Relaxed structures from a DFT study of Al(N(CH3)3) adsorbed on Al-terminated Al3Ta(110)

They can include metastable forms and reference structures, such as a clean host or a free molecule. Learned potentials proposed many of the starting structures, and made any amorphous part.

A slab (Al67C3H9NTa18), relaxed in rev-vdW-DF2 with the first 48 atoms held:
98
Lattice="10.8783 0 0 -2.7196 12.8247 0 0 0 27.5" pbc="T T F"
Al 1.36 2.138 6
Al 4.079 2.138 6
Al 6.799 2.138 6
Al 9.518 2.138 6
Al -1.36 6.412 6
Al 1.36 6.412 6
Al 4.079 6.412 6
Al 6.799 6.412 6
Al -1.36 10.687 6
Al 1.36 10.687 6
Al 4.079 10.687 6
Al 6.799 10.687 6
Al 0 0 7.36
Ta 2.72 0 7.36
Al 5.439 0 7.36
Ta 8.159 0 7.36
Ta 0 4.275 7.36
Al 2.72 4.275 7.36
Ta 5.439 4.275 7.36
Al 8.159 4.275 7.36
Al 0 8.55 7.36
Ta 2.72 8.55 7.36
Al 5.439 8.55 7.36
Ta 8.159 8.55 7.36
Al 1.36 2.138 8.72
Al 4.079 2.138 8.72
Al 6.799 2.138 8.72
Al 9.518 2.138 8.72
Al -1.36 6.412 8.72
Al 1.36 6.412 8.72
Al 4.079 6.412 8.72
Al 6.799 6.412 8.72
Al -1.36 10.687 8.72
Al 1.36 10.687 8.72
Al 4.079 10.687 8.72
Al 6.799 10.687 8.72
Ta 0 0 10.079
Al 2.72 0 10.079
Ta 5.439 0 10.079
Al 8.159 0 10.079
Al 0 4.275 10.079
Ta 2.72 4.275 10.079
Al 5.439 4.275 10.079
Ta 8.159 4.275 10.079
Ta 0 8.55 10.079
Al 2.72 8.55 10.079
Ta 5.439 8.55 10.079
Al 8.159 8.55 10.079
Al 1.355 2.134 11.411
Al 4.08 2.14 11.416
Al 6.799 2.14 11.419
Al 9.515 2.136 11.416
Al -1.357 6.415 11.42
Al 1.361 6.415 11.418
Al 4.08 6.413 11.415
Al 6.805 6.408 11.437
Al -1.357 10.685 11.421
Al 1.361 10.684 11.413
Al 4.079 10.688 11.424
Al 6.806 10.692 11.43
Ta 2.714 0.006 12.794
Ta -0.006 4.267 12.795
Ta 5.437 4.286 12.791
Ta 2.733 8.55 12.802
Al 5.462 8.554 12.751
Ta 8.171 8.551 12.768
Ta 5.44 12.813 12.793
Al 5.433 0.015 13
Al 2.711 4.262 12.996
Al 8.151 4.285 13.023
Al 0.008 8.549 13.024
Al 8.153 12.81 13.021
Al 1.341 10.698 14.048
Al 1.354 2.135 14.052
Al 4.086 2.144 14.06
Al 6.796 2.14 14.066
Al 9.503 2.128 14.056
Al 1.337 6.401 14.057
Al 4.083 6.388 14.082
Al 9.514 6.423 14.065
Al 6.765 10.63 14.146
Al -1.361 10.675 14.065
Al 4.088 10.707 14.105
Al 6.76 6.474 14.157
Al 5.14 8.537 15.433
H 2.156 8.519 16.727
H 3.36 6.476 17.146
H 2.894 10.091 17.125
N 4.141 8.416 17.444
C 2.805 9.043 17.442
H 5.026 6.525 17.782
C 4.036 6.998 17.838
H 5.127 10.185 18.046
H 6.038 8.679 18.342
C 5.04 9.137 18.367
H 2.357 9.004 18.453
H 3.643 6.91 18.868
H 4.648 9.101 19.399

A slab (Al67C3H9NTa18), relaxed in rev-vdW-DF2 with the first 48 atoms held:
98
Lattice="10.8783 0 0 -2.7196 12.8247 0 0 0 27.5" pbc="T T F"
Al 1.36 2.138 6
Al 4.079 2.138 6
Al 6.799 2.138 6
Al 9.518 2.138 6
Al -1.36 6.412 6
Al 1.36 6.412 6
Al 4.079 6.412 6
Al 6.799 6.412 6
Al -1.36 10.687 6
Al 1.36 10.687 6
Al 4.079 10.687 6
Al 6.799 10.687 6
Al 0 0 7.36
Ta 2.72 0 7.36
Al 5.439 0 7.36
Ta 8.159 0 7.36
Ta 0 4.275 7.36
Al 2.72 4.275 7.36
Ta 5.439 4.275 7.36
Al 8.159 4.275 7.36
Al 0 8.55 7.36
Ta 2.72 8.55 7.36
Al 5.439 8.55 7.36
Ta 8.159 8.55 7.36
Al 1.36 2.138 8.72
Al 4.079 2.138 8.72
Al 6.799 2.138 8.72
Al 9.518 2.138 8.72
Al -1.36 6.412 8.72
Al 1.36 6.412 8.72
Al 4.079 6.412 8.72
Al 6.799 6.412 8.72
Al -1.36 10.687 8.72
Al 1.36 10.687 8.72
Al 4.079 10.687 8.72
Al 6.799 10.687 8.72
Ta 0 0 10.079
Al 2.72 0 10.079
Ta 5.439 0 10.079
Al 8.159 0 10.079
Al 0 4.275 10.079
Ta 2.72 4.275 10.079
Al 5.439 4.275 10.079
Ta 8.159 4.275 10.079
Ta 0 8.55 10.079
Al 2.72 8.55 10.079
Ta 5.439 8.55 10.079
Al 8.159 8.55 10.079
Al 1.36 2.138 11.424
Al 4.086 2.132 11.43
Al 6.802 2.139 11.42
Al 9.52 2.142 11.414
Al -1.359 6.41 11.416
Al 1.36 6.413 11.416
Al 4.085 6.416 11.436
Al 6.801 6.41 11.421
Al -1.36 10.691 11.416
Al 1.36 10.69 11.419
Al 4.076 10.686 11.416
Al 6.795 10.684 11.411
Al 2.742 4.271 12.75
Ta 2.72 0.014 12.793
Ta 0.013 4.277 12.802
Ta 5.452 4.272 12.767
Ta 2.719 8.541 12.791
Ta 8.151 8.556 12.794
Ta 5.435 12.817 12.794
Al 5.434 0.008 13.019
Al 8.167 4.276 13.024
Al 5.431 8.533 13.025
Al -0.009 8.569 12.995
Al 8.153 12.816 13.001
Al 9.499 2.127 14.05
Al 1.369 2.122 14.11
Al 6.798 2.147 14.063
Al 4.047 2.192 14.142
Al 1.363 6.439 14.079
Al 6.795 6.4 14.065
Al 9.497 6.425 14.056
Al -1.353 10.696 14.061
Al 1.356 10.692 14.066
Al 4.064 10.679 14.056
Al 6.793 10.686 14.051
Al 4.039 6.349 14.159
Al 2.426 4.291 15.431
H -0.547 4.397 16.728
H 0.134 2.797 17.115
H 0.727 6.394 17.169
C 0.083 3.846 17.44
N 1.441 4.425 17.445
H 2.393 6.281 17.795
C 1.387 5.842 17.852
H 2.369 2.618 18.024
H 3.328 4.09 18.339
C 2.315 3.663 18.358
H -0.363 3.894 18.45
H 1.003 5.934 18.884
H 1.924 3.699 19.39

A slab (Al67C3H9NTa18), relaxed in rev-vdW-DF2 with the first 48 atoms held:
98
Lattice="10.8783 0 0 -2.7196 12.8247 0 0 0 27.5" pbc="T T F"
Al 1.36 2.138 6
Al 4.079 2.138 6
Al 6.799 2.138 6
Al 9.518 2.138 6
Al -1.36 6.412 6
Al 1.36 6.412 6
Al 4.079 6.412 6
Al 6.799 6.412 6
Al -1.36 10.687 6
Al 1.36 10.687 6
Al 4.079 10.687 6
Al 6.799 10.687 6
Al 0 0 7.36
Ta 2.72 0 7.36
Al 5.439 0 7.36
Ta 8.159 0 7.36
Ta 0 4.275 7.36
Al 2.72 4.275 7.36
Ta 5.439 4.275 7.36
Al 8.159 4.275 7.36
Al 0 8.55 7.36
Ta 2.72 8.55 7.36
Al 5.439 8.55 7.36
Ta 8.159 8.55 7.36
Al 1.36 2.138 8.72
Al 4.079 2.138 8.72
Al 6.799 2.138 8.72
Al 9.518 2.138 8.72
Al -1.36 6.412 8.72
Al 1.36 6.412 8.72
Al 4.079 6.412 8.72
Al 6.799 6.412 8.72
Al -1.36 10.687 8.72
Al 1.36 10.687 8.72
Al 4.079 10.687 8.72
Al 6.799 10.687 8.72
Ta 0 0 10.079
Al 2.72 0 10.079
Ta 5.439 0 10.079
Al 8.159 0 10.079
Al 0 4.275 10.079
Ta 2.72 4.275 10.079
Al 5.439 4.275 10.079
Ta 8.159 4.275 10.079
Ta 0 8.55 10.079
Al 2.72 8.55 10.079
Ta 5.439 8.55 10.079
Al 8.159 8.55 10.079
Al 1.359 2.141 11.413
Al 4.077 2.14 11.421
Al 6.792 2.132 11.43
Al 9.519 2.137 11.424
Al -1.361 6.412 11.415
Al 1.359 6.409 11.417
Al 4.077 6.41 11.42
Al 6.793 6.417 11.437
Al -1.36 10.685 11.416
Al 1.364 10.691 11.411
Al 4.083 10.689 11.416
Al 6.798 10.685 11.419
Ta 8.158 0.011 12.793
Ta -0.013 4.275 12.802
Ta 5.427 4.274 12.768
Al 8.136 4.27 12.752
Ta 8.161 8.539 12.791
Ta 2.726 8.558 12.794
Ta 0.006 12.819 12.794
Al 5.445 0.015 13.021
Al 2.712 4.276 13.024
Al 5.447 8.539 13.023
Al 0.009 8.563 12.996
Al -2.713 12.81 13
Al 1.379 2.127 14.048
Al 4.081 2.149 14.065
Al 9.51 2.118 14.106
Al 6.833 2.195 14.145
Al -1.362 6.437 14.081
Al 1.383 6.425 14.056
Al 4.084 6.401 14.065
Al -1.366 10.681 14.06
Al 1.366 10.69 14.052
Al 4.095 10.697 14.056
Al 6.803 10.684 14.066
Al 6.839 6.351 14.156
Al 8.467 4.289 15.436
H 0.582 4.322 16.717
H -0.146 2.748 17.125
H -0.626 6.36 17.14
C -0.06 3.798 17.438
N 9.479 4.418 17.444
C 9.579 5.837 17.834
H 8.587 6.307 17.778
H 8.5 2.647 18.052
C 8.588 3.695 18.372
H 0.393 3.843 18.445
H 7.589 4.152 18.354
H -0.906 5.929 18.863
H 8.987 3.732 19.401

A slab (Al67C3H9NTa18), relaxed in rev-vdW-DF2 with the first 48 atoms held:
98
Lattice="10.8783 0 0 -2.7196 12.8247 0 0 0 27.5" pbc="T T F"
Al 1.36 2.138 6
Al 4.079 2.138 6
Al 6.799 2.138 6
Al 9.518 2.138 6
Al -1.36 6.412 6
Al 1.36 6.412 6
Al 4.079 6.412 6
Al 6.799 6.412 6
Al -1.36 10.687 6
Al 1.36 10.687 6
Al 4.079 10.687 6
Al 6.799 10.687 6
Al 0 0 7.36
Ta 2.72 0 7.36
Al 5.439 0 7.36
Ta 8.159 0 7.36
Ta 0 4.275 7.36
Al 2.72 4.275 7.36
Ta 5.439 4.275 7.36
Al 8.159 4.275 7.36
Al 0 8.55 7.36
Ta 2.72 8.55 7.36
Al 5.439 8.55 7.36
Ta 8.159 8.55 7.36
Al 1.36 2.138 8.72
Al 4.079 2.138 8.72
Al 6.799 2.138 8.72
Al 9.518 2.138 8.72
Al -1.36 6.412 8.72
Al 1.36 6.412 8.72
Al 4.079 6.412 8.72
Al 6.799 6.412 8.72
Al -1.36 10.687 8.72
Al 1.36 10.687 8.72
Al 4.079 10.687 8.72
Al 6.799 10.687 8.72
Ta 0 0 10.079
Al 2.72 0 10.079
Ta 5.439 0 10.079
Al 8.159 0 10.079
Al 0 4.275 10.079
Ta 2.72 4.275 10.079
Al 5.439 4.275 10.079
Ta 8.159 4.275 10.079
Ta 0 8.55 10.079
Al 2.72 8.55 10.079
Ta 5.439 8.55 10.079
Al 8.159 8.55 10.079
Al 1.364 2.141 11.411
Al 4.083 2.139 11.416
Al 6.798 2.135 11.419
Al 9.518 2.135 11.416
Al -1.361 6.416 11.413
Al 1.357 6.415 11.421
Al 4.072 6.408 11.43
Al 6.799 6.412 11.424
Al -1.361 10.684 11.417
Al 1.357 10.685 11.42
Al 4.073 10.692 11.436
Al 6.798 10.687 11.416
Ta 2.725 0.008 12.794
Ta 0.006 4.269 12.794
Ta 5.438 4.286 12.793
Ta 2.707 8.549 12.768
Al 5.417 8.546 12.751
Ta 8.146 8.55 12.801
Ta 5.441 12.814 12.791
Al 0.008 0.013 12.996
Al 2.725 4.29 13.021
Al 8.165 4.26 13
Al -0.008 8.551 13.024
Al 2.727 12.815 13.022
Al -1.341 6.402 14.049
Al 1.366 2.14 14.052
Al 4.095 2.147 14.056
Al 6.802 2.135 14.066
Al 9.512 2.131 14.06
Al 1.361 6.424 14.065
Al 6.791 6.394 14.107
Al 4.113 6.469 14.146
Al -1.337 10.7 14.056
Al 1.364 10.676 14.065
Al 6.796 10.711 14.085
Al 4.118 10.627 14.155
Al 5.737 8.562 15.434
H 8.712 8.752 16.722
H 8.102 7.117 17.08
H 7.352 10.685 17.211
C 8.11 8.161 17.425
N 6.728 8.68 17.448
H 5.698 10.484 17.848
C 6.723 10.089 17.887
H 5.882 6.822 17.989
C 5.892 7.86 18.347
H 4.862 8.243 18.341
H 8.559 8.209 18.435
H 7.112 10.175 18.918
H 6.286 7.89 19.378
